Relaxed crystal structures

CrSi3 (Fddd), relaxed in r2SCAN:
{"group": "Fddd", "origin": 2, "cell": {"a": 7.837, "b": 7.968, "c": 13.329}, "sites": [["Cr", "16g", 0.125, 0.125, 0.2893], ["Si", "16e", 0.2874, 0.125, 0.125], ["Si", "32h", 0.0557, 0.3623, 0.7047]]}

CrSi3 (P6222), relaxed in r2SCAN:
{"group": "P6_222", "cell": {"a": 7.706, "c": 6.053}, "sites": [["Cr", "6i", 0.1667, 0.3334, 0], ["Si", "6g", 0.1691, 0, 0], ["Si", "12k", 0.4944, 0.3433, 0.0141]]}

CrSi3 (Fmmm), relaxed in r2SCAN:
{"group": "Fmmm", "cell": {"a": 4.174, "b": 13.159, "c": 7.556}, "sites": [["Cr", "8h", 0, 0.3316, 0], ["Si", "8i", 0, 0, 0.3456], ["Si", "16m", 0, 0.3327, 0.338]]}

CrSi3 (Pmma), relaxed in r2SCAN:
{"group": "Pmma", "cell": {"a": 6.109, "b": 30.06, "c": 6.133}, "sites": [["Cr", "2e", 0.25, 0, 0], ["Cr", "2e", 0.25, 0, 0.5], ["Si", "8l", 0, 0.0405, 0.25], ["Si", "4k", 0.25, 0.0838, 0], ["Si", "4k", 0.25, 0.0839, 0.5], ["Cr", "8l", 0, 0.1242, 0.2497], ["Si", "4k", 0.25, 0.1647, 0], ["Si", "4k", 0.25, 0.1648, 0.4999], ["Si", "8l", 0, 0.2087, 0.2511], ["Cr", "4k", 0.25, 0.2486, -0.0013], ["Cr", "4k", 0.25, 0.2471, 0.5005], ["Si", "8l", 0.0064, 0.2922, 0.2751], ["Si", "8l", 0.5601, 0.367, 0.1777], ["Si", "8l", 0.0621, 0.4337, 0.3252], ["Si", "4j", 0.5621, 0.5, 0.1748]]}

CrSi3 (P2/c), relaxed in r2SCAN:
{"group": "P2/c", "cell": {"a": 35.507, "b": 4.231, "c": 7.52, "beta": 93.04}, "sites": [["Cr", "4g", 0.0305, 0.75, 0.0076], ["Si", "4g", 0.0305, 0.75, 0.3457], ["Si", "4g", 0.0305, 0.75, 0.6696], ["Cr", "4g", 0.0914, 0.25, 0.0229], ["Si", "4g", 0.0914, 0.25, 0.3609], ["Si", "4g", 0.0914, 0.25, 0.6849], ["Cr", "4g", 0.1523, 0.7499, 0.0382], ["Si", "4g", 0.1524, 0.75, 0.3762], ["Si", "4g", 0.1524, 0.75, 0.7002], ["Cr", "4g", 0.2136, 0.249, 0.0535], ["Si", "4g", 0.2133, 0.2497, 0.3904], ["Si", "4g", 0.2134, 0.2497, 0.7165], ["Cr", "4g", 0.272, 0.7516, 0.0682], ["Si", "4g", 0.2744, 0.7454, 0.4035], ["Si", "4g", 0.2744, 0.7455, 0.734], ["Si", "4g", 0.3326, -0.0725, 0.0832], ["Si", "4g", 0.3717, 0.0001, 0.3429], ["Si", "4g", 0.4066, 0.5, 0.3517], ["Si", "4g", 0.4459, 0.5001, 0.1116], ["Si", "4g", 0.4803, 0.0001, 0.1201]]}

CrSi3 (Pnma), relaxed in r2SCAN:
{"group": "Pnma", "cell": {"a": 5.662, "b": 7.542, "c": 4.86}, "sites": [["Cr", "4c", 0.8515, 0.25, 0.8777], ["Si", "4c", -0.0323, 0.25, 0.3948], ["Si", "8d", 0.1726, 0.0157, 0.8555]]}

CrSi3 (P21/m), relaxed in r2SCAN:
{"group": "P2_1/m", "cell": {"a": 61.671, "b": 4.25, "c": 4.267, "beta": 91.23}, "sites": [["Cr", "2e", 0.0152, 0.25, 0.1296], ["Cr", "2e", 0.0456, 0.75, 0.3889], ["Cr", "2e", 0.0761, 0.25, 0.6482], ["Cr", "2e", 0.1065, 0.75, 0.9075], ["Cr", "2e", 0.1369, 0.25, 0.1667], ["Cr", "2e", 0.1673, 0.75, 0.4259], ["Cr", "2e", 0.1978, 0.25, 0.6851], ["Cr", "2e", 0.2281, 0.75, 0.9444], ["Cr", "2e", 0.2587, 0.25, 0.2029], ["Cr", "2e", 0.2883, 0.75, 0.4585], ["Si", "2e", 0.0053, 0.75, 0.3706], ["Si", "2e", 0.0252, 0.75, 0.8888], ["Si", "2e", 0.0357, 0.25, 0.6299], ["Si", "2e", 0.0556, 0.25, 0.1481], ["Si", "2e", 0.0662, 0.75, 0.8892], ["Si", "2e", 0.086, 0.75, 0.4074], ["Si", "2e", 0.0966, 0.25, 0.1485], ["Si", "2e", 0.1165, 0.25, 0.6667], ["Si", "2e", 0.127, 0.75, 0.4077], ["Si", "2e", 0.1469, 0.75, 0.9259], ["Si", "2e", 0.1575, 0.25, 0.667], ["Si", "2e", 0.1774, 0.25, 0.1851], ["Si", "2e", 0.1879, 0.75, 0.9263], ["Si", "2e", 0.2077, 0.75, 0.444], ["Si", "2e", 0.2183, 0.25, 0.1855], ["Si", "2e", 0.2387, 0.25, 0.7055], ["Si", "2e", 0.2485, 0.75, 0.443], ["Si", "2e", 0.2688, 0.75, 0.9581], ["Si", "2e", 0.2804, 0.25, 0.7048], ["Si", "2e", 0.2991, 0.25, 0.2238], ["Si", "2e", 0.3093, 0.75, 0.9409], ["Si", "2e", 0.3294, 0.75, 0.4119], ["Si", "2e", 0.3487, 0.25, 0.4547], ["Si", "2e", 0.3688, 0.25, 0.9617], ["Si", "2e", 0.389, 0.75, 0.9651], ["Si", "2e", 0.4091, 0.75, 0.4715], ["Si", "2e", 0.4294, 0.25, 0.4779], ["Si", "2e", 0.4495, 0.25, 0.9843], ["Si", "2e", 0.4697, 0.75, 0.9905], ["Si", "2e", 0.4899, 0.75, 0.4968]]}

CrSi3 (C2/m), relaxed in r2SCAN:
{"group": "C2/m", "cell": {"a": 12.817, "b": 4.202, "c": 38.343, "beta": 89.14}, "sites": [["Si", "4i", 0.0825, 0, 0.0174], ["Si", "4i", 0.4159, 0, 0.0174], ["Si", "4i", 0.7492, 0, 0.0174], ["Cr", "4i", 0.2478, 0, 0.0491], ["Cr", "4i", 0.5811, 0, 0.0491], ["Cr", "4i", 0.9144, 0, 0.0491], ["Si", "4i", 0.0797, 0, 0.081], ["Si", "4i", 0.4131, 0, 0.081], ["Si", "4i", 0.7464, 0, 0.081], ["Si", "4i", 0.2447, 0, 0.1157], ["Si", "4i", 0.5781, 0, 0.1158], ["Si", "4i", 0.9116, 0, 0.1158], ["Cr", "4i", 0.0769, 0, 0.1474], ["Cr", "4i", 0.4099, 0, 0.1474], ["Cr", "4i", 0.7435, 0, 0.1475], ["Si", "4i", 0.2416, 0, 0.1793], ["Si", "4i", 0.5756, 0, 0.1795], ["Si", "4i", 0.9089, 0, 0.1794], ["Si", "4i", 0.0736, 0, 0.2153], ["Si", "4i", 0.4079, 0, 0.2143], ["Si", "4i", 0.7401, 0, 0.2147], ["Cr", "4i", 0.2383, 0, 0.2471], ["Cr", "4i", 0.5742, 0, 0.2448], ["Cr", "4i", 0.9048, 0, 0.2444], ["Si", "4i", 0.0535, 0, 0.2837], ["Si", "4i", 0.4093, 0, 0.2797], ["Si", "4i", 0.7425, 0, 0.2807], ["Si", "4i", 0.5188, 0, 0.3288], ["Si", "4i", 0.7003, 0, 0.3405], ["Si", "4i", 0.243, 0, 0.3696], ["Si", "4i", 0.4235, 0, 0.3825], ["Si", "4i", 0.9652, 0, 0.4118], ["Si", "4i", 0.1468, 0, 0.4227], ["Si", "4i", 0.687, 0, 0.4525], ["Si", "4i", 0.8683, 0, 0.4647], ["Si", "4i", 0.409, 0, 0.4944]]}

CrSi3 (P-1), relaxed in r2SCAN:
{"group": "P-1", "cell": {"a": 6.203, "b": 4.24, "c": 44.896, "alpha": 90.2, "beta": 86.22, "gamma": 109.6}, "sites": [["Cr", "2i", 0.1976, 0.3496, 0.0314], ["Cr", "2i", 0.6976, 0.8496, 0.0314], ["Cr", "2i", 0.5927, 0.0489, 0.0943], ["Cr", "2i", 0.0927, 0.5489, 0.0943], ["Cr", "2i", 0.988, 0.7481, 0.1571], ["Cr", "2i", 0.488, 0.2481, 0.1571], ["Cr", "2i", 0.3829, 0.447, 0.2199], ["Cr", "2i", 0.8834, 0.9469, 0.2198], ["Cr", "2i", 0.7808, 0.1499, 0.2819], ["Cr", "2i", 0.28, 0.6364, 0.2823], ["Si", "2i", 0.0652, 0.7879, 0.0103], ["Si", "2i", 0.5652, 0.2879, 0.0103], ["Si", "2i", 0.3298, 0.9114, 0.0526], ["Si", "2i", 0.8298, 0.4114, 0.0526], ["Si", "2i", 0.4603, 0.4872, 0.0733], ["Si", "2i", 0.9603, 0.9871, 0.0733], ["Si", "2i", 0.725, 0.6106, 0.1156], ["Si", "2i", 0.2249, 0.1106, 0.1156], ["Si", "2i", 0.8554, 0.1862, 0.1363], ["Si", "2i", 0.3556, 0.6863, 0.1362], ["Si", "2i", 0.1202, 0.3099, 0.1785], ["Si", "2i", 0.62, 0.8098, 0.1786], ["Si", "2i", 0.2508, 0.8853, 0.1992], ["Si", "2i", 0.7506, 0.3854, 0.1993], ["Si", "2i", 0.5156, 1.0085, 0.2415], ["Si", "2i", 1.0159, 0.5075, 0.2414], ["Si", "2i", 0.6529, 0.5897, 0.2628], ["Si", "2i", 0.1441, 0.0792, 0.2623], ["Si", "2i", 0.923, 0.694, 0.304], ["Si", "2i", 0.427, 0.191, 0.3011], ["Si", "2i", 0.8747, 0.1394, 0.3334], ["Si", "2i", 0.2547, 0.3951, 0.343], ["Si", "2i", 0.3104, 0.9154, 0.3682], ["Si", "2i", 0.6814, 0.0803, 0.3803], ["Si", "2i", 0.7366, 0.6106, 0.4047], ["Si", "2i", 0.1128, 0.8089, 0.4154], ["Si", "2i", 0.1683, 0.3352, 0.4403], ["Si", "2i", 0.5428, 0.5181, 0.4519], ["Si", "2i", 0.597, 0.0466, 0.4764], ["Si", "2i", 0.9725, 0.2364, 0.4876]]}

CrSi3 (C2/m), relaxed in r2SCAN:
{"group": "C2/m", "cell": {"a": 11.598, "b": 4.26, "c": 44.032, "beta": 89.85}, "sites": [["Cr", "4i", 0.8214, 0, 0.0161], ["Cr", "4i", 0.464, 0, 0.0481], ["Cr", "4i", 0.1068, 0, 0.0803], ["Cr", "4i", 0.7495, 0, 0.1124], ["Cr", "4i", 0.3922, 0, 0.1444], ["Cr", "4i", 0.0351, 0, 0.1766], ["Cr", "4i", 0.6777, 0, 0.2086], ["Cr", "4i", 0.3213, 0, 0.2409], ["Cr", "4i", 0.9628, 0, 0.2733], ["Cr", "4i", 0.6078, 0, 0.3035], ["Si", "4i", 0.6088, 0, 0.0047], ["Si", "4i", 0.0338, 0, 0.0274], ["Si", "4i", 0.2515, 0, 0.0368], ["Si", "4i", 0.6765, 0, 0.0595], ["Si", "4i", 0.8942, 0, 0.0689], ["Si", "4i", 0.3192, 0, 0.0916], ["Si", "4i", 0.5369, 0, 0.101], ["Si", "4i", 0.9621, 0, 0.1237], ["Si", "4i", 0.1797, 0, 0.1332], ["Si", "4i", 0.6046, 0, 0.1557], ["Si", "4i", 0.8223, 0, 0.1652], ["Si", "4i", 0.2476, 0, 0.1879], ["Si", "4i", 0.4652, 0, 0.1973], ["Si", "4i", 0.8902, 0, 0.2198], ["Si", "4i", 0.1094, 0, 0.23], ["Si", "4i", 0.5315, 0, 0.2518], ["Si", "4i", 0.7488, 0, 0.2609], ["Si", "4i", 0.1807, 0, 0.2861], ["Si", "4i", 0.3957, 0, 0.2953], ["Si", "4i", 0.8127, 0, 0.3146], ["Si", "4i", 0.0292, 0, 0.3248], ["Si", "4i", 0.5072, 0, 0.3506], ["Si", "4i", 0.708, 0, 0.3596], ["Si", "4i", 0.2321, 0, 0.3841], ["Si", "4i", 0.4227, 0, 0.3983], ["Si", "4i", 0.9582, 0, 0.4223], ["Si", "4i", 0.1505, 0, 0.4328], ["Si", "4i", 0.6816, 0, 0.4574], ["Si", "4i", 0.8718, 0, 0.4702], ["Si", "4i", 0.4042, 0, 0.4946]]}

CrSi3 (P-1), relaxed in r2SCAN:
{"group": "P-1", "cell": {"a": 61.645, "b": 4.252, "c": 4.267, "alpha": 89.98, "beta": 91.3, "gamma": 89.94}, "sites": [["Cr", "2i", 0.0152, 0.2498, 0.1299], ["Cr", "2i", 0.0457, 0.7493, 0.3897], ["Cr", "2i", 0.0761, 0.2489, 0.6496], ["Cr", "2i", 0.1065, 0.7484, 0.9093], ["Cr", "2i", 0.1369, 0.248, 0.1691], ["Cr", "2i", 0.1674, 0.7475, 0.4288], ["Cr", "2i", 0.1978, 0.2471, 0.6885], ["Cr", "2i", 0.2282, 0.7468, 0.9484], ["Cr", "2i", 0.2588, 0.2468, 0.207], ["Cr", "2i", 0.2884, 0.7462, 0.4633], ["Si", "2i", 0.0053, 0.7499, 0.3707], ["Si", "2i", 0.0252, 0.7496, 0.8892], ["Si", "2i", 0.0357, 0.2495, 0.6305], ["Si", "2i", 0.0556, 0.2492, 0.1491], ["Si", "2i", 0.0662, 0.749, 0.8904], ["Si", "2i", 0.0861, 0.7487, 0.4089], ["Si", "2i", 0.0966, 0.2486, 0.1502], ["Si", "2i", 0.1165, 0.2483, 0.6687], ["Si", "2i", 0.1271, 0.7481, 0.41], ["Si", "2i", 0.147, 0.7478, 0.9285], ["Si", "2i", 0.1575, 0.2477, 0.6697], ["Si", "2i", 0.1774, 0.2474, 0.1881], ["Si", "2i", 0.188, 0.7472, 0.9295], ["Si", "2i", 0.2078, 0.747, 0.4475], ["Si", "2i", 0.2184, 0.2469, 0.189], ["Si", "2i", 0.2387, 0.2462, 0.7093], ["Si", "2i", 0.2486, 0.7462, 0.4474], ["Si", "2i", 0.2692, 0.7453, 0.9631], ["Si", "2i", 0.2801, 0.2477, 0.7092], ["Si", "2i", 0.2991, 0.2591, 0.2352], ["Si", "2i", 0.3097, 0.8159, 0.9373], ["Si", "2i", 0.3292, 0.7469, 0.4075], ["Si", "2i", 0.3487, 0.2505, 0.4525], ["Si", "2i", 0.3688, 0.252, 0.9598], ["Si", "2i", 0.389, 0.7516, 0.9635], ["Si", "2i", 0.4091, 0.7515, 0.4701], ["Si", "2i", 0.4294, 0.2512, 0.4769], ["Si", "2i", 0.4495, 0.2508, 0.9835], ["Si", "2i", 0.4697, 0.7505, 0.9901], ["Si", "2i", 0.4899, 0.7501, 0.4966]]}

CrSi3 (P-1), relaxed in r2SCAN:
{"group": "P-1", "cell": {"a": 4.287, "b": 4.335, "c": 6.074, "alpha": 102.84, "beta": 69.59, "gamma": 90.24}, "sites": [["Cr", "2i", 0.3275, 0.3318, 0.3367], ["Si", "2i", 0.3596, 0.7901, 0.0988], ["Si", "2i", 0.7737, 0.1066, 0.4447], ["Si", "2i", 0.8792, 0.5008, 0.2176]]}

CrSi3 (P21/m), relaxed in r2SCAN:
{"group": "P2_1/m", "cell": {"a": 24.216, "b": 4.253, "c": 4.285, "beta": 93.19}, "sites": [["Cr", "2e", 0.0389, 0.25, 0.1368], ["Cr", "2e", 0.116, 0.75, 0.4105], ["Cr", "2e", 0.1939, 0.25, 0.6839], ["Cr", "2e", 0.2694, 0.75, 0.9539], ["Si", "2e", 0.0135, 0.75, 0.373], ["Si", "2e", 0.0639, 0.75, 0.9003], ["Si", "2e", 0.091, 0.25, 0.6467], ["Si", "2e", 0.1428, 0.25, 0.1768], ["Si", "2e", 0.1678, 0.75, 0.9189], ["Si", "2e", 0.2196, 0.75, 0.444], ["Si", "2e", 0.2491, 0.25, 0.1958], ["Si", "2e", 0.2965, 0.25, 0.7238], ["Si", "2e", 0.3228, 0.75, 0.4456], ["Si", "2e", 0.3739, 0.75, 0.9246], ["Si", "2e", 0.4233, 0.25, 0.9778], ["Si", "2e", 0.4744, 0.25, 0.4948]]}

CrSi3 (C2/m), relaxed in r2SCAN:
{"group": "C2/m", "cell": {"a": 7.338, "b": 4.226, "c": 74.567, "beta": 91.08}, "sites": [["Cr", "4i", 0.2528, 0, 0.0146], ["Cr", "4i", 0.7584, 0, 0.0437], ["Cr", "4i", 0.2639, 0, 0.0729], ["Cr", "4i", 0.7695, 0, 0.102], ["Cr", "4i", 0.2751, 0, 0.1311], ["Cr", "4i", 0.7807, 0, 0.1603], ["Cr", "4i", 0.2862, 0, 0.1894], ["Cr", "4i", 0.7918, 0, 0.2185], ["Cr", "4i", 0.2974, 0, 0.2477], ["Cr", "4i", 0.8024, 0, 0.2764], ["Si", "4i", 0.5894, 0, 0.0146], ["Si", "4i", 0.9162, 0, 0.0146], ["Si", "4i", 0.095, 0, 0.0437], ["Si", "4i", 0.4218, 0, 0.0437], ["Si", "4i", 0.6005, 0, 0.0729], ["Si", "4i", 0.9274, 0, 0.0729], ["Si", "4i", 0.1061, 0, 0.102], ["Si", "4i", 0.4329, 0, 0.102], ["Si", "4i", 0.6117, 0, 0.1312], ["Si", "4i", 0.9385, 0, 0.1312], ["Si", "4i", 0.1173, 0, 0.1604], ["Si", "4i", 0.4441, 0, 0.1604], ["Si", "4i", 0.6229, 0, 0.1895], ["Si", "4i", 0.9496, 0, 0.1895], ["Si", "4i", 0.1285, 0, 0.2187], ["Si", "4i", 0.4553, 0, 0.2187], ["Si", "4i", 0.6335, 0, 0.248], ["Si", "4i", 0.9609, 0, 0.2478], ["Si", "4i", 0.1395, 0, 0.277], ["Si", "4i", 0.4662, 0, 0.2774], ["Si", "4i", 0.8005, 0, 0.3096], ["Si", "4i", 0.1358, 0, 0.3208], ["Si", "4i", 0.139, 0, 0.3524], ["Si", "4i", 0.474, 0, 0.3616], ["Si", "4i", 0.48, 0, 0.3933], ["Si", "4i", 0.815, 0, 0.4025], ["Si", "4i", 0.821, 0, 0.4341], ["Si", "4i", 0.156, 0, 0.4433], ["Si", "4i", 0.162, 0, 0.475], ["Si", "4i", 0.497, 0, 0.4842]]}
